Relaxed structures: Sc2Rh5B2Ge

In Sc2Rh5B2Ge, one Sc atom in 8 was replaced by Ti, Zr or Ta. All runs used one cell of 40 atoms, in which the atoms and the lattice relaxed.

Sc2Rh5B2Ge (P4/mbm), relaxed in r2SCAN:
{"group": "P4/mbm", "cell": {"a": 9.14, "c": 3.146}, "sites": [["B", "4g", 0.1239, 0.3761, 0], ["Ge", "2a", 0, 0, 0], ["Rh", "2c", 0, 0.5, 0.5], ["Rh", "8j", 0.0717, 0.2152, 0.5], ["Sc", "4g", 0.1743, 0.6743, 0]]}

Sc2Rh5B2Ge (P4/mbm), relaxed in PBEsol:
{"group": "P4/mbm", "cell": {"a": 9.094, "c": 3.126}, "sites": [["B", "4g", 0.1237, 0.3763, 0], ["Ge", "2a", 0, 0, 0], ["Rh", "2c", 0, 0.5, 0.5], ["Rh", "8j", 0.0714, 0.2152, 0.5], ["Sc", "4g", 0.1745, 0.6745, 0]]}

Sc2Rh5B2Ge (P4/mbm), relaxed in HSE06:
{"group": "P4/mbm", "cell": {"a": 9.115, "c": 3.129}, "sites": [["B", "4g", 0.1237, 0.3763, 0], ["Ge", "2a", 0, 0, 0], ["Rh", "2c", 0, 0.5, 0.5], ["Rh", "8j", 0.0717, 0.215, 0.5], ["Sc", "4g", 0.1743, 0.6743, 0]]}

Ti substituting for Sc in Sc2Rh5B2Ge (P4/mbm), 1 in 8, relaxed in r2SCAN:
{"group": "Amm2", "cell": {"a": 6.299, "b": 12.9, "c": 12.873}, "sites": [["B", "2a", 0, 0, 0.1229], ["B", "2a", 0, 0, 0.8744], ["B", "2b", 0.5, 0, 0.1233], ["B", "2b", 0.5, 0, 0.8753], ["B", "4d", 0, 0.1239, 0.5012], ["B", "4e", 0.5, 0.1233, 0.5011], ["Ge", "4d", 0, 0.2486, 0.2505], ["Ge", "4e", 0.5, 0.2496, 0.2503], ["Rh", "4c", 0.2449, 0, 0.5026], ["Rh", "4c", 0.2506, 0, 0.9988], ["Rh", "8f", 0.2465, 0.1056, 0.8189], ["Rh", "8f", 0.2472, 0.1769, 0.6079], ["Rh", "8f", 0.2501, 0.1064, 0.1777], ["Rh", "8f", 0.2508, 0.1779, 0.3942], ["Sc", "2a", 0, 0, 0.3253], ["Sc", "2b", 0.5, 0, 0.3262], ["Sc", "2b", 0.5, 0, 0.6741], ["Sc", "4d", 0, 0.1743, 0.9998], ["Sc", "4e", 0.5, 0.1747, 0.0001], ["Ti", "2a", 0, 0, 0.6749]]}

Ti substituting for Sc in Sc2Rh5B2Ge (P4/mbm), 1 in 8, relaxed in PBEsol:
{"group": "Amm2", "cell": {"a": 6.264, "b": 12.833, "c": 12.807}, "sites": [["B", "2a", 0, 0, 0.1228], ["B", "2a", 0, 0, 0.8746], ["B", "2b", 0.5, 0, 0.1231], ["B", "2b", 0.5, 0, 0.8755], ["B", "4d", 0, 0.1239, 0.501], ["B", "4e", 0.5, 0.123, 0.5011], ["Ge", "4d", 0, 0.2486, 0.2506], ["Ge", "4e", 0.5, 0.2496, 0.2503], ["Rh", "4c", 0.2451, 0, 0.5026], ["Rh", "4c", 0.2505, 0, 0.9988], ["Rh", "8f", 0.2468, 0.1058, 0.8191], ["Rh", "8f", 0.2472, 0.1768, 0.6081], ["Rh", "8f", 0.2501, 0.1066, 0.1776], ["Rh", "8f", 0.2508, 0.1778, 0.394], ["Sc", "2a", 0, 0, 0.3252], ["Sc", "2b", 0.5, 0, 0.326], ["Sc", "2b", 0.5, 0, 0.6742], ["Sc", "4d", 0, 0.1744, 0.9998], ["Sc", "4e", 0.5, 0.1748, 0.0001], ["Ti", "2a", 0, 0, 0.6749]]}

Ti substituting for Sc in Sc2Rh5B2Ge (P4/mbm), 1 in 8, relaxed in HSE06:
{"group": "Amm2", "cell": {"a": 6.265, "b": 12.86, "c": 12.835}, "sites": [["B", "2a", 0, 0, 0.1228], ["B", "2a", 0, 0, 0.8746], ["B", "2b", 0.5, 0, 0.1231], ["B", "2b", 0.5, 0, 0.8755], ["B", "4d", 0, 0.1237, 0.5013], ["B", "4e", 0.5, 0.1232, 0.501], ["Ge", "4d", 0, 0.2488, 0.2504], ["Ge", "4e", 0.5, 0.2498, 0.2502], ["Rh", "4c", 0.2449, 0, 0.5027], ["Rh", "4c", 0.2504, 0, 0.9988], ["Rh", "8f", 0.2465, 0.1056, 0.8189], ["Rh", "8f", 0.2472, 0.1769, 0.608], ["Rh", "8f", 0.2501, 0.1065, 0.1778], ["Rh", "8f", 0.2506, 0.1779, 0.3941], ["Sc", "2a", 0, 0, 0.3252], ["Sc", "2b", 0.5, 0, 0.3261], ["Sc", "2b", 0.5, 0, 0.6742], ["Sc", "4d", 0, 0.1744, 0.9998], ["Sc", "4e", 0.5, 0.1748, 0.0001], ["Ti", "2a", 0, 0, 0.6751]]}

Zr substituting for Sc in Sc2Rh5B2Ge (P4/mbm), 1 in 8, relaxed in r2SCAN:
{"group": "Amm2", "cell": {"a": 6.328, "b": 12.902, "c": 12.921}, "sites": [["B", "2a", 0, 0, 0.124], ["B", "2a", 0, 0, 0.878], ["B", "2b", 0.5, 0, 0.1239], ["B", "2b", 0.5, 0, 0.877], ["B", "4d", 0, 0.124, 0.499], ["B", "4e", 0.5, 0.1242, 0.4994], ["Ge", "4d", 0, 0.2497, 0.25], ["Ge", "4e", 0.5, 0.2499, 0.2498], ["Rh", "4c", 0.25, 0, 0], ["Rh", "4c", 0.2525, 0, 0.4999], ["Rh", "8f", 0.2497, 0.1065, 0.1781], ["Rh", "8f", 0.25, 0.1774, 0.6069], ["Rh", "8f", 0.2502, 0.1784, 0.3938], ["Rh", "8f", 0.2509, 0.1062, 0.8214], ["Sc", "2a", 0, 0, 0.3256], ["Sc", "2b", 0.5, 0, 0.3243], ["Sc", "2b", 0.5, 0, 0.6746], ["Sc", "4d", 0, 0.1744, 0.0003], ["Sc", "4e", 0.5, 0.1741, 0.0008], ["Zr", "2a", 0, 0, 0.6744]]}

Zr substituting for Sc in Sc2Rh5B2Ge (P4/mbm), 1 in 8, relaxed in PBEsol:
{"group": "Amm2", "cell": {"a": 6.291, "b": 12.835, "c": 12.853}, "sites": [["B", "2a", 0, 0, 0.1237], ["B", "2a", 0, 0, 0.878], ["B", "2b", 0.5, 0, 0.1237], ["B", "2b", 0.5, 0, 0.8772], ["B", "4d", 0, 0.1238, 0.4991], ["B", "4e", 0.5, 0.1241, 0.4994], ["Ge", "4d", 0, 0.2496, 0.2501], ["Ge", "4e", 0.5, 0.2498, 0.2499], ["Rh", "4c", 0.25, 0, 0], ["Rh", "4c", 0.2525, 0, 0.4999], ["Rh", "8f", 0.2497, 0.1067, 0.178], ["Rh", "8f", 0.25, 0.1773, 0.607], ["Rh", "8f", 0.2502, 0.1783, 0.3935], ["Rh", "8f", 0.2509, 0.1063, 0.8215], ["Sc", "2a", 0, 0, 0.3255], ["Sc", "2b", 0.5, 0, 0.3242], ["Sc", "2b", 0.5, 0, 0.6747], ["Sc", "4d", 0, 0.1746, 0.0002], ["Sc", "4e", 0.5, 0.1742, 0.0007], ["Zr", "2a", 0, 0, 0.6744]]}

Zr substituting for Sc in Sc2Rh5B2Ge (P4/mbm), 1 in 8, relaxed in HSE06:
{"group": "Amm2", "cell": {"a": 6.294, "b": 12.865, "c": 12.882}, "sites": [["B", "2a", 0, 0, 0.1238], ["B", "2a", 0, 0, 0.878], ["B", "2b", 0.5, 0, 0.1237], ["B", "2b", 0.5, 0, 0.8771], ["B", "4d", 0, 0.1239, 0.4991], ["B", "4e", 0.5, 0.124, 0.4994], ["Ge", "4d", 0, 0.2497, 0.25], ["Ge", "4e", 0.5, 0.2499, 0.2498], ["Rh", "4c", 0.25, 0, 0], ["Rh", "4c", 0.2522, 0, 0.5001], ["Rh", "8f", 0.2497, 0.1066, 0.1781], ["Rh", "8f", 0.25, 0.1773, 0.607], ["Rh", "8f", 0.2502, 0.1784, 0.3937], ["Rh", "8f", 0.2508, 0.1062, 0.8212], ["Sc", "2a", 0, 0, 0.3255], ["Sc", "2b", 0.5, 0, 0.3243], ["Sc", "2b", 0.5, 0, 0.6747], ["Sc", "4d", 0, 0.1745, 0.0003], ["Sc", "4e", 0.5, 0.1742, 0.0007], ["Zr", "2a", 0, 0, 0.6744]]}

Ta substituting for Sc in Sc2Rh5B2Ge (P4/mbm), 1 in 8, relaxed in r2SCAN:
{"group": "Amm2", "cell": {"a": 6.334, "b": 12.877, "c": 12.872}, "sites": [["B", "2a", 0, 0, 0.123], ["B", "2a", 0, 0, 0.8757], ["B", "2b", 0.5, 0, 0.1232], ["B", "2b", 0.5, 0, 0.8761], ["B", "4d", 0, 0.1238, 0.5002], ["B", "4e", 0.5, 0.1239, 0.5006], ["Ge", "4d", 0, 0.2476, 0.2508], ["Ge", "4e", 0.5, 0.2495, 0.2501], ["Rh", "4c", 0.2483, 0, 0.5022], ["Rh", "4c", 0.2505, 0, 0.9987], ["Rh", "8f", 0.2462, 0.1759, 0.6084], ["Rh", "8f", 0.247, 0.1054, 0.8187], ["Rh", "8f", 0.2498, 0.1065, 0.1774], ["Rh", "8f", 0.2511, 0.1781, 0.3946], ["Sc", "2a", 0, 0, 0.3251], ["Sc", "2b", 0.5, 0, 0.3245], ["Sc", "2b", 0.5, 0, 0.6744], ["Sc", "4d", 0, 0.1744, 0], ["Sc", "4e", 0.5, 0.1744, 0.001], ["Ta", "2a", 0, 0, 0.6746]]}

Ta substituting for Sc in Sc2Rh5B2Ge (P4/mbm), 1 in 8, relaxed in PBEsol:
{"group": "Amm2", "cell": {"a": 6.294, "b": 12.814, "c": 12.811}, "sites": [["B", "2a", 0, 0, 0.1228], ["B", "2a", 0, 0, 0.8758], ["B", "2b", 0.5, 0, 0.123], ["B", "2b", 0.5, 0, 0.8761], ["B", "4d", 0, 0.1236, 0.5001], ["B", "4e", 0.5, 0.1236, 0.5007], ["Ge", "4d", 0, 0.2476, 0.2509], ["Ge", "4e", 0.5, 0.2495, 0.25], ["Rh", "4c", 0.2487, 0, 0.5018], ["Rh", "4c", 0.2505, 0, 0.9989], ["Rh", "8f", 0.2464, 0.1759, 0.6085], ["Rh", "8f", 0.2474, 0.1057, 0.8191], ["Rh", "8f", 0.2499, 0.1067, 0.1774], ["Rh", "8f", 0.2512, 0.1781, 0.3943], ["Sc", "2a", 0, 0, 0.3251], ["Sc", "2b", 0.5, 0, 0.3245], ["Sc", "2b", 0.5, 0, 0.6745], ["Sc", "4d", 0, 0.1745, 0], ["Sc", "4e", 0.5, 0.1745, 0.0008], ["Ta", "2a", 0, 0, 0.6746]]}

Ta substituting for Sc in Sc2Rh5B2Ge (P4/mbm), 1 in 8, relaxed in HSE06:
{"group": "Amm2", "cell": {"a": 6.301, "b": 12.836, "c": 12.834}, "sites": [["B", "2a", 0, 0, 0.1229], ["B", "2a", 0, 0, 0.876], ["B", "2b", 0.5, 0, 0.1229], ["B", "2b", 0.5, 0, 0.8764], ["B", "4d", 0, 0.1236, 0.5003], ["B", "4e", 0.5, 0.1237, 0.5003], ["Ge", "4d", 0, 0.2478, 0.2507], ["Ge", "4e", 0.5, 0.2495, 0.2501], ["Rh", "4c", 0.2484, 0, 0.5023], ["Rh", "4c", 0.2502, 0, 0.9987], ["Rh", "8f", 0.2466, 0.1759, 0.6084], ["Rh", "8f", 0.247, 0.1054, 0.8186], ["Rh", "8f", 0.2498, 0.1065, 0.1775], ["Rh", "8f", 0.2507, 0.1782, 0.3945], ["Sc", "2a", 0, 0, 0.3251], ["Sc", "2b", 0.5, 0, 0.3244], ["Sc", "2b", 0.5, 0, 0.6745], ["Sc", "4d", 0, 0.1745, 0.0002], ["Sc", "4e", 0.5, 0.1745, 0.0009], ["Ta", "2a", 0, 0, 0.6746]]}
